Relaxed surfaces of Sc3Ta2B8Pb2 (Pmmm)

Miller indices refer to the conventional cell with roughly a = 3.1 Å, b = 3.4 Å, c = 18.9 Å. A slab's termination, or an adsorbate's site, needn't be the most stable one. Unless it was free, the lattice is the bulk crystal's, which may come from another functional.

A (001) slab (8 B, 2 Pb, 3 Sc and 2 Ta atoms), relaxed in r2SCAN:
15
Lattice="3.1104 0 0 0 3.3461 0 0 0 30.5029" pbc="T T F"
Pb 1.555 1.673 7.3
Sc 0 0 9.82
B 1.555 1.673 10.82
B 0 1.673 11.636
Ta 1.555 0 12.525
B 0 1.673 13.46
B 1.555 1.673 14.337
Sc 0 0 15.251
B 1.555 1.673 16.166
B 0 1.673 17.043
Ta 1.555 0 17.978
B 0 1.673 18.867
B 1.555 1.673 19.683
Sc 0 0 20.683
Pb 1.555 1.673 23.202

A (113) slab (40 B, 10 Pb, 15 Sc and 10 Ta atoms), relaxed in r2SCAN:
75
Lattice="4.5685 0 0 1.7845 19.9384 0 0 0 24.7005" pbc="T T F"
Pb 2.355 10.897 7.364
B 4.827 3.368 7.702
Sc 2.48 4.197 7.706
B 3.702 0.611 7.8
B 4.489 17.552 7.901
Sc 2.102 18.457 7.943
B 3.361 14.741 7.955
Ta 1.365 1.435 8.2
Pb 4.801 6.106 8.154
Sc 4.589 12.697 8.179
B 3.677 2.235 8.327
Ta 5.588 15.57 8.319
B 4.424 19.288 8.34
B 3.328 16.377 8.434
B 2.309 13.562 8.575
Pb 4.746 9.468 9.213
B 2.615 2.634 9.732
B 3.323 19.695 9.803
B 2.265 16.805 9.894
B 5.79 13.867 9.982
Sc 0.328 3.576 10.133
Ta 3.834 0.635 10.197
Sc 4.551 17.65 10.246
Ta 3.502 14.721 10.34
Sc 2.46 11.757 10.352
B 1.549 1.463 10.506
B 2.27 18.486 10.544
Pb 2.621 5.858 10.573
B 5.785 15.563 10.64
B 4.734 12.693 10.716
Pb 2.619 8.775 11.66
B 0.5 1.824 11.865
B 5.789 18.903 11.946
B 4.734 15.963 12.031
B 3.68 13.037 12.08
Sc 2.779 2.801 12.214
Ta 3.507 19.749 12.277
Ta 1.395 13.88 12.423
Sc 2.451 16.815 12.35
Sc 4.906 10.89 12.486
B 4.005 0.654 12.621
B 4.736 17.666 12.67
B 2.618 11.867 12.836
B 3.681 14.727 12.754
Pb 0.498 4.916 13.041
B 2.952 0.998 13.985
Pb 5.064 7.834 14.128
B 3.685 18.066 14.06
B 1.568 12.228 14.195
B 2.631 15.143 14.156
Sc 0.658 1.934 14.349
Ta 5.968 18.909 14.361
Ta 3.852 13.056 14.503
Sc 4.919 15.98 14.455
Sc 2.789 10.115 14.568
B 3.68 19.763 14.719
B 2.636 16.825 14.807
B 1.578 13.934 14.897
B 5.07 11.057 14.969
Pb 2.94 4.223 15.487
B 0.808 0.129 16.126
B 1.574 17.253 16.267
B 4.008 11.456 16.374
B 5.046 14.342 16.36
Ta 3.882 18.06 16.381
Sc 3.096 0.994 16.522
Pb 2.884 7.585 16.546
Ta 1.752 12.256 16.5
B 6.109 18.889 16.746
Sc 2.8 15.173 16.758
B 4.981 16.078 16.799
B 3.984 13.08 16.901
Sc 5.205 9.495 16.995
B 2.859 10.323 16.998
Pb 0.762 2.794 17.336

A (112) slab (40 B, 10 Pb, 15 Sc and 10 Ta atoms), relaxed in r2SCAN:
75
Lattice="4.5685 0 0 -0.3332 19.2767 0 0 0 26.0852" pbc="T T F"
Sc 2.478 4.532 7.531
B 0.255 3.75 7.658
Pb 0.228 6.421 7.729
B 3.702 1.024 8.089
Ta 1.36 1.885 8.388
B 3.676 2.698 8.424
B 2.371 17.338 8.539
Sc -0.016 18.239 8.477
Pb 0.241 10.618 8.776
B 2.306 19.111 8.775
B 1.247 14.55 8.918
Ta 3.47 15.417 9.184
B 1.211 16.231 9.207
Sc 2.469 12.553 9.375
B 0.191 13.451 9.669
B 2.616 3.265 9.769
Sc 0.328 4.229 10.052
Pb 2.623 6.518 10.138
B 1.539 0.411 10.179
Ta 3.834 1.331 10.468
B 0.149 16.826 10.606
B 1.551 2.188 10.677
Pb 2.613 9.612 10.871
Sc 2.434 17.707 10.857
B 3.673 13.917 11.031
B 0.153 18.572 11.056
Ta 1.384 14.808 11.29
B 3.666 15.679 11.489
Sc 0.338 11.862 11.651
B 2.615 12.836 11.898
B 0.501 2.702 11.986
Sc 2.779 3.716 12.228
B 3.672 19.149 12.399
Ta 1.723 0.752 12.629
Pb 0.474 5.999 12.683
B 2.617 16.24 12.824
B 4.006 1.628 12.871
Sc 0.333 17.123 13.043
B 1.562 13.341 13.214
B 2.618 18.006 13.261
Pb 0.525 8.97 13.403
Ta 3.845 14.217 13.456
B 1.562 15.096 13.686
Sc 2.789 11.252 13.857
B 0.499 12.267 14.099
B 2.952 2.133 14.187
Sc 0.661 3.107 14.434
B 1.568 18.566 14.596
Ta 4.184 0.161 14.795
B 0.514 15.673 15.029
B 1.895 1.052 15.054
Pb 2.955 5.357 15.214
Sc 2.8 16.538 15.228
B 4.016 12.781 15.409
B 0.517 17.42 15.479
Ta 1.734 13.638 15.617
Pb 2.945 8.451 15.947
B 4.029 14.558 15.906
Sc 0.671 10.74 16.033
B 2.952 11.704 16.317
B 0.809 1.517 16.416
Sc 3.099 2.416 16.71
B 4.024 18.014 16.879
Ta 1.764 18.829 16.901
B 4.321 0.419 17.167
Pb 0.759 4.351 17.31
B 2.929 15.134 17.311
B 2.864 16.908 17.546
Sc 0.682 16.006 17.608
B 1.892 12.271 17.661
Ta 4.208 13.084 17.697
B 1.866 13.945 17.996
Pb 0.771 8.547 18.356
B 0.745 11.219 18.427
Sc 3.09 10.437 18.554

A (111) slab (40 B, 10 Pb, 15 Sc and 10 Ta atoms), relaxed in r2SCAN:
75
Lattice="4.5685 0 0 2.1177 18.8685 0 0 0 25.8299" pbc="T T F"
Pb 4.792 11.312 7.262
B 3.708 1.326 7.551
B 3.713 2.992 7.742
Sc 2.465 13.148 7.668
Ta 1.366 2.155 7.757
B 4.8 13.827 8.064
Sc 2.427 18.189 8.241
B 2.623 0.224 8.391
B 4.778 17.312 8.432
B 2.633 3.771 8.841
Sc 4.909 4.737 8.88
Pb 2.683 6.956 8.963
B 3.663 14.566 9.125
Ta 5.908 15.444 9.303
B 3.648 16.328 9.263
Pb 2.653 10.227 9.436
B 1.541 1.009 9.704
Ta 3.846 1.931 9.879
B 1.55 2.854 9.932
Sc 4.901 12.573 10.146
B 2.625 13.615 10.189
B 2.609 17.094 10.552
B 0.481 0.027 10.731
Sc 4.888 18.016 10.667
B 0.49 3.567 11.126
Sc 2.777 4.588 11.209
Pb 5.057 6.99 11.309
B 6.118 14.299 11.411
Ta 3.816 15.197 11.495
B 6.115 16.105 11.599
B 4.01 0.804 11.983
Pb 5.072 10.038 12.005
Ta 1.719 1.723 12.088
B 4.011 2.624 12.176
Sc 2.789 12.329 12.328
B 5.07 13.358 12.454
B 5.071 16.855 12.831
Sc 2.784 17.768 12.915
B 5.066 18.681 12.999
B 2.948 3.31 13.376
Sc 0.661 4.339 13.502
B 4.008 14.044 13.654
Ta 1.732 14.945 13.742
Pb 2.947 6.63 13.825
B 4.008 15.864 13.847
B 1.904 0.563 14.231
Ta 4.203 1.471 14.335
B 1.901 2.369 14.419
Pb 2.962 9.678 14.521
Sc 5.241 12.08 14.621
B 2.96 13.101 14.704
B 2.97 16.641 15.098
Sc 5.248 17.521 15.163
B 2.959 18.442 15.278
B 0.825 3.053 15.641
Sc 3.118 4.095 15.684
B 1.901 13.814 15.898
Ta 4.173 14.737 15.951
B 1.91 15.659 16.125
Pb 0.797 6.441 16.394
Ta 2.111 1.224 16.527
B 4.371 0.34 16.567
B 4.356 2.102 16.705
Pb 5.335 9.712 16.867
Sc 3.109 11.931 16.949
B 5.385 12.897 16.989
B 5.395 16.444 17.439
B 5.359 18.225 17.398
Sc 3.141 17.348 17.589
B 3.219 2.841 17.766
B 4.306 13.676 18.088
Ta 2.084 14.513 18.072
Sc 0.985 3.52 18.161
B 4.31 15.342 18.279
Pb 3.227 5.356 18.568

A (110) slab (40 B, 10 Pb, 15 Sc and 10 Ta atoms), relaxed in r2SCAN:
75
Lattice="4.5685 0 0 0 18.7305 0 0 0 26.2908" pbc="T T F"
B 1.255 1.795 7.536
B 1.26 3.468 7.525
Ta 3.479 2.635 7.646
Pb 0.216 11.682 8.215
Pb 0.238 7.325 8.331
Sc 2.461 13.564 8.446
B 0.171 0.795 8.493
B 0.184 4.388 8.521
Sc 2.469 5.303 8.459
Sc 2.427 18.616 8.455
B 0.206 17.767 8.74
B 0.229 14.274 8.772
B 3.659 1.733 9.71
B 3.675 3.587 9.732
B 3.661 15.12 9.745
B 3.645 16.886 9.682
Ta 1.394 2.669 9.78
Ta 1.337 16.013 9.817
Pb 2.635 10.981 10.531
Pb 2.603 7.805 10.59
B 2.601 0.873 10.849
B 2.614 4.425 10.839
Sc 0.328 5.43 10.834
B 2.625 14.293 10.908
B 2.609 17.795 10.873
Sc 0.321 18.722 10.881
Sc 0.333 13.255 10.983
B 1.56 1.782 12.001
Ta 3.838 2.701 12.006
B 1.565 3.605 11.992
B 1.549 15.116 12.045
Ta 3.817 16.014 12.025
B 1.546 16.931 12.024
Sc 2.784 0 13.145
B 0.499 0.915 13.127
B 0.5 4.422 13.104
Sc 2.782 5.468 13.101
Pb 0.482 10.894 13.107
Pb 0.517 7.836 13.184
Sc 2.786 13.263 13.19
B 0.499 14.309 13.187
B 0.501 17.816 13.164
B 4.019 3.615 14.246
B 4.022 1.8 14.266
Ta 1.751 2.716 14.266
B 4.003 15.126 14.299
Ta 1.73 16.03 14.285
B 4.008 16.948 14.29
Sc 0.667 5.475 15.308
Sc 0.679 0.008 15.409
B 2.959 0.935 15.418
B 2.943 4.438 15.383
B 2.967 17.858 15.442
Sc 0.671 13.3 15.457
B 2.954 14.305 15.451
Pb 2.965 10.925 15.701
Pb 2.933 7.749 15.76
Ta 4.231 2.718 16.473
B 1.907 3.611 16.545
Ta 4.174 16.061 16.511
B 1.923 1.845 16.609
B 1.893 15.143 16.559
B 1.909 16.998 16.581
B 0.77 4.457 17.519
B 0.793 0.963 17.551
Sc 3.141 0.114 17.836
Sc 3.107 5.166 17.845
Sc 3.099 13.427 17.832
B 0.816 14.343 17.77
B 0.828 17.936 17.798
Pb 0.762 11.406 17.96
Pb 0.783 7.049 18.075
Ta 2.089 16.095 18.645
B 4.308 15.263 18.766
B 4.313 16.936 18.755

A (110) slab (40 B, 10 Pb, 15 Sc and 10 Ta atoms), relaxed in r2SCAN with the first 30 atoms held:
75
Lattice="4.5685 0 0 0 18.7305 0 0 0 25.1518" pbc="T T F"
Sc 0.333 0 10.867
B 2.617 0.912 10.867
B 2.617 4.435 10.867
Sc 0.333 5.442 10.867
Pb 2.617 7.801 10.867
Pb 2.617 10.929 10.867
Sc 0.333 13.289 10.867
B 2.617 14.296 10.867
B 2.617 17.818 10.867
B 1.559 1.794 12.006
Ta 3.843 2.721 12.006
B 1.559 3.612 12.006
B 1.559 15.118 12.006
Ta 3.843 16.01 12.006
B 1.559 16.936 12.006
Sc 2.784 0 13.145
B 0.5 0.912 13.145
B 0.5 4.435 13.145
Sc 2.784 5.442 13.145
Pb 0.5 7.801 13.145
Pb 0.5 10.929 13.145
Sc 2.784 13.289 13.145
B 0.5 14.296 13.145
B 0.5 17.818 13.145
B 4.009 1.794 14.285
Ta 1.725 2.721 14.285
B 4.009 3.612 14.285
B 4.009 15.118 14.285
Ta 1.725 16.01 14.285
B 4.009 16.936 14.285
B 1.242 1.905 7.536
B 1.242 16.825 7.536
B 1.265 3.578 7.558
B 1.265 15.152 7.558
Ta 3.483 2.731 7.656
Ta 3.483 16 7.656
Sc 2.44 0 8.464
B 0.154 0.917 8.482
Sc 2.461 5.404 8.528
Pb 0.217 7.488 8.489
Pb 0.217 11.242 8.489
Sc 2.461 13.327 8.528
B 0.154 17.814 8.482
B 0.175 4.46 8.556
B 0.175 14.271 8.556
B 3.671 1.785 9.727
B 3.671 16.945 9.727
Ta 1.399 2.712 9.795
B 3.674 3.629 9.753
B 3.674 15.102 9.753
Ta 1.399 16.018 9.795
Sc 0.676 0 15.354
B 2.949 0.911 15.421
B 2.935 4.419 15.429
Sc 0.662 5.46 15.362
Sc 0.662 13.27 15.362
B 2.935 14.312 15.429
B 2.949 17.82 15.421
Pb 2.94 7.751 15.835
Pb 2.94 10.98 15.835
Ta 4.218 2.69 16.497
Ta 4.218 16.041 16.497
B 1.913 1.796 16.63
B 1.892 3.571 16.581
B 1.892 15.16 16.581
B 1.913 16.934 16.63
B 0.771 0.847 17.542
B 0.771 17.883 17.542
B 0.753 4.406 17.567
B 0.753 14.324 17.567
Sc 3.12 0 17.779
Sc 3.093 5.122 17.894
Sc 3.093 13.609 17.894
Pb 0.764 7.017 18.107
Pb 0.764 11.714 18.107

A (011) slab (32 B, 8 Pb, 12 Sc and 8 Ta atoms), relaxed in r2SCAN with the first 23 atoms held:
60
Lattice="3.1104 0 0 0 19.027 0 0 0 27.8009" pbc="T T F"
B 1.555 5.248 11.611
Sc 0 14.259 11.701
B 0 4.438 11.756
B 0 2.649 12.075
B 1.555 1.781 12.231
B 1.555 19.012 12.551
B 0 18.143 12.707
B 0 16.354 13.026
Sc 0 6.534 13.081
B 1.555 15.544 13.171
Ta 1.555 3.855 13.56
Pb 1.555 12.23 13.763
Sc 0 1.177 14.038
Pb 1.555 9.151 14.313
Ta 1.555 17.526 14.516
B 1.555 5.837 14.905
B 0 5.027 15.05
Sc 0 14.847 14.995
B 0 3.238 15.369
B 1.555 2.369 15.525
B 1.555 0.573 15.845
B 0 18.732 16.001
B 0 16.942 16.32
Sc 0 19.021 7.443
Pb 1.555 7.246 7.51
Ta 1.555 16.416 8.084
B 1.555 4.629 8.432
Sc 0 13.811 8.362
B 0 3.842 8.522
B 0 2.102 8.748
B 1.555 1.246 8.872
B 1.555 18.467 9.233
B 0 17.592 9.415
Sc 0 5.911 9.787
B 0 15.797 9.76
B 1.555 14.981 9.875
Pb 1.555 11.733 10.184
Ta 1.555 3.238 10.3
Sc 0 0.604 10.732
Pb 1.555 8.608 10.813
Ta 1.555 16.961 11.234
Sc 0 7.119 16.377
B 1.555 16.143 16.454
Ta 1.555 4.421 16.833
Pb 1.555 12.748 17.268
Sc 0 1.76 17.363
Ta 1.555 18.15 17.792
Pb 1.555 9.638 17.934
B 1.555 6.388 18.204
B 0 5.559 18.312
Sc 0 15.45 18.275
B 0 3.761 18.717
B 1.555 2.91 18.852
B 1.555 1.122 19.108
B 0 0.251 19.244
B 0 17.524 19.528
B 1.555 16.726 19.636
Sc 0 7.54 19.703
Ta 1.555 4.978 19.949
Pb 1.555 14.131 20.568

A (102) slab (32 B, 8 Pb, 12 Sc and 8 Ta atoms), relaxed in r2SCAN with the first 24 atoms held:
60
Lattice="3.3461 0 0 0 19.7365 0 0 0 28.3445" pbc="T T F"
B 1.673 1.758 12.039
Sc 0 16.795 12.117
B 1.673 12.096 12.195
Ta 0 13.723 12.735
B 1.673 18.498 12.683
Pb 1.673 4.953 13.1
B 1.673 0.487 13.255
B 1.673 15.44 13.305
Sc 0 10.651 13.354
Sc 0 2.223 13.832
B 1.673 12.387 13.93
B 1.673 17.171 13.88
Pb 1.673 7.921 14.086
B 1.673 14.112 14.503
Ta 0 18.887 14.45
B 1.673 0.777 14.991
B 1.673 11.116 15.147
Sc 0 15.815 15.069
B 1.673 17.518 15.634
Ta 0 12.743 15.687
Pb 1.673 3.972 16.052
B 1.673 19.243 16.207
Sc 0 9.67 16.306
B 1.673 14.459 16.257
Sc 0 13.181 7.272
Pb 1.673 10.697 7.942
B 1.673 14.509 8.154
B 1.673 16.052 8.708
Sc 0 17.87 9.024
B 1.673 13.107 9.2
Ta 0 14.748 9.834
B 1.673 19.515 9.852
Pb 1.673 5.803 9.996
B 1.673 1.351 10.374
Sc 0 11.639 10.399
B 1.673 16.462 10.368
Sc 0 3.083 10.688
Pb 1.673 8.824 10.948
B 1.673 18.159 10.925
B 1.673 13.369 10.972
Ta 0 0.106 11.538
B 1.673 15.102 11.565
Sc 0 1.201 16.765
B 1.673 11.427 16.848
B 1.673 16.178 16.814
B 1.673 13.132 17.427
Ta 0 17.892 17.392
Sc 0 14.792 18.031
B 1.673 19.53 17.992
B 1.673 10.255 18.064
Pb 1.673 7.889 18.466
B 1.673 16.492 18.542
Ta 0 11.807 18.566
Pb 1.673 2.422 19.044
B 1.673 18.182 19.127
B 1.673 13.46 19.161
B 1.673 15.148 19.71
Sc 0 0.032 20.037
Ta 0 16.782 20.269
B 1.673 18.264 20.835

A (102) slab (48 B, 12 Pb, 18 Sc and 12 Ta atoms), relaxed in r2SCAN with the first 24 atoms held:
90
Lattice="3.3461 0 0 0 19.7365 0 0 0 34.2482" pbc="T T F"
B 1.673 0.777 14.991
B 1.673 11.116 15.147
Sc 0 15.815 15.069
B 1.673 17.518 15.634
Ta 0 12.743 15.687
Pb 1.673 3.972 16.052
B 1.673 19.243 16.207
Sc 0 9.67 16.306
B 1.673 14.459 16.257
Sc 0 1.243 16.784
B 1.673 16.19 16.832
B 1.673 11.407 16.882
Pb 1.673 6.941 17.038
Ta 0 17.907 17.402
B 1.673 13.132 17.455
B 1.673 19.534 17.943
Sc 0 14.835 18.021
B 1.673 10.136 18.099
Ta 0 11.762 18.639
B 1.673 16.538 18.586
Pb 1.673 2.992 19.004
B 1.673 13.479 19.209
B 1.673 18.263 19.159
Sc 0 8.69 19.257
Sc 0 13.166 7.298
Pb 1.673 10.69 7.96
B 1.673 14.502 8.167
B 1.673 16.046 8.734
Sc 0 17.854 9.042
B 1.673 13.108 9.221
Pb 1.673 5.764 9.714
Ta 0 14.75 9.846
B 1.673 19.481 9.868
B 1.673 1.319 10.356
Sc 0 11.655 10.414
B 1.673 16.452 10.397
Sc 0 3.01 10.53
Pb 1.673 8.798 10.753
B 1.673 13.375 10.99
B 1.673 18.146 10.954
Ta 0 0.099 11.549
B 1.673 15.1 11.589
B 1.673 1.765 12.017
Sc 0 16.798 12.143
B 1.673 12.098 12.196
Pb 1.673 4.774 12.742
B 1.673 18.492 12.714
Ta 0 13.716 12.769
B 1.673 0.5 13.273
Sc 0 10.635 13.321
B 1.673 15.433 13.326
Sc 0 2.251 13.816
B 1.673 12.376 13.933
B 1.673 17.174 13.899
Pb 1.673 7.879 13.995
B 1.673 14.109 14.513
Ta 0 18.887 14.479
Sc 0 0.275 19.755
B 1.673 10.429 19.814
B 1.673 15.224 19.775
Ta 0 16.931 20.339
Pb 1.673 5.839 20.372
B 1.673 12.162 20.381
B 1.673 18.552 20.892
B 1.673 9.168 21.023
Sc 0 13.865 20.951
Ta 0 10.81 21.546
B 1.673 15.574 21.528
B 1.673 12.509 22.112
B 1.673 17.303 22.119
Pb 1.673 2.267 22.328
Sc 0 7.756 22.272
B 1.673 9.496 22.736
B 1.673 14.236 22.691
Sc 0 19.02 22.654
B 1.673 11.195 23.303
Ta 0 15.948 23.28
Sc 0 12.856 23.903
B 1.673 17.592 23.888
Pb 1.673 5.76 24.016
B 1.673 8.323 23.994
B 1.673 14.551 24.422
Ta 0 9.886 24.455
Pb 1.673 0.473 24.997
B 1.673 11.536 25.033
B 1.673 16.242 25.017
B 1.673 13.212 25.584
Sc 0 17.818 25.933
Ta 0 14.835 26.153
B 1.673 16.315 26.726

A (101) slab (32 B, 8 Pb, 12 Sc and 8 Ta atoms), relaxed in r2SCAN with the first 21 atoms held:
60
Lattice="3.3461 0 0 0 18.987 0 0 0 26.9173" pbc="T T F"
B 1.673 13.848 11.326
Sc 0 4.859 11.41
Ta 0 15.539 11.607
B 1.673 17.323 11.903
B 1.673 0.135 12.202
Ta 0 1.92 12.498
Sc 0 12.6 12.695
B 1.673 3.611 12.779
B 1.673 14.405 12.995
Pb 1.673 6.932 13.331
B 1.673 16.198 13.293
Sc 0 17.968 13.587
Pb 1.673 10.017 13.843
B 1.673 0.751 13.881
B 1.673 2.544 14.178
B 1.673 13.338 14.394
Sc 0 4.349 14.478
Ta 0 15.029 14.675
B 1.673 16.813 14.972
B 1.673 18.613 15.27
Ta 0 1.41 15.567
Pb 1.673 12.294 7.093
Sc 0 0.128 7.408
B 1.673 1.779 7.825
B 1.673 3.431 8.13
Sc 0 5.093 8.129
B 1.673 14.466 8.319
Ta 0 16.034 8.638
B 1.673 17.828 8.831
B 1.673 0.615 9.147
Ta 0 2.381 9.46
Sc 0 13.172 9.571
B 1.673 4.093 9.719
Pb 1.673 7.211 9.871
B 1.673 14.928 9.965
B 1.673 16.72 10.227
Pb 1.673 10.5 10.447
Sc 0 18.472 10.513
B 1.673 1.246 10.832
B 1.673 3.05 11.131
B 1.673 3.101 15.84
Sc 0 12.061 15.758
B 1.673 13.89 16.034
B 1.673 15.701 16.356
Pb 1.673 6.43 16.708
Sc 0 17.457 16.703
B 1.673 0.229 16.924
B 1.673 2.016 17.208
Pb 1.673 9.685 17.287
B 1.673 12.824 17.455
Sc 0 3.78 17.608
Ta 0 14.533 17.645
B 1.673 16.343 18.098
B 1.673 18.141 18.312
Ta 0 0.865 18.55
B 1.673 2.468 18.852
Sc 0 11.802 18.992
B 1.673 13.479 19.05
B 1.673 15.063 19.112
Pb 1.673 4.536 20.166

A (013) slab (32 B, 8 Pb, 12 Sc and 8 Ta atoms), relaxed in r2SCAN with the first 22 atoms held:
60
Lattice="3.1104 0 0 0 21.2509 0 0 0 26.6904" pbc="T T F"
B 0 2.349 11.251
Sc 0 12.699 11.398
B 1.555 1.623 11.64
B 0 8.694 11.647
Pb 1.555 15.57 11.758
B 1.555 7.917 12.063
Ta 1.555 3.925 12.305
Ta 1.555 10.301 12.684
B 1.555 6.309 12.925
Pb 1.555 19.907 13.23
B 0 5.531 13.342
B 1.555 12.602 13.349
Sc 0 1.526 13.59
B 0 11.877 13.737
Sc 0 7.903 13.969
B 0 3.929 14.2
Sc 0 14.28 14.348
B 1.555 3.204 14.589
B 0 10.275 14.596
Pb 1.555 17.15 14.708
B 1.555 9.497 15.013
Ta 1.555 5.505 15.254
B 1.555 9.343 7.596
B 0 8.611 7.915
Sc 0 19.773 7.867
Sc 0 4.708 8.073
Sc 0 10.933 8.22
B 1.555 0.261 8.384
B 0 0.895 8.445
B 0 7.064 8.659
Pb 1.555 13.563 8.883
B 1.555 6.295 9.057
Ta 1.555 2.36 9.442
Ta 1.555 8.648 9.774
B 1.555 4.707 9.941
Pb 1.555 18.27 10.084
B 1.555 11.025 10.327
B 0 3.942 10.376
B 0 10.301 10.737
Sc 0 21.171 10.746
Sc 0 6.301 11.002
Ta 1.555 11.866 15.621
B 1.555 7.88 15.882
Pb 1.555 0.221 16.292
B 0 7.105 16.282
B 1.555 14.176 16.323
Sc 0 3.126 16.569
B 0 13.417 16.677
Sc 0 9.519 16.896
B 0 5.533 17.137
Sc 0 15.796 17.34
B 1.555 4.817 17.499
B 0 11.833 17.629
Pb 1.555 18.589 17.613
B 1.555 11.057 18.013
Ta 1.555 7.136 18.155
Ta 1.555 13.372 18.414
B 1.555 9.377 18.774
B 0 8.591 19.023
Pb 1.555 4.247 19.809
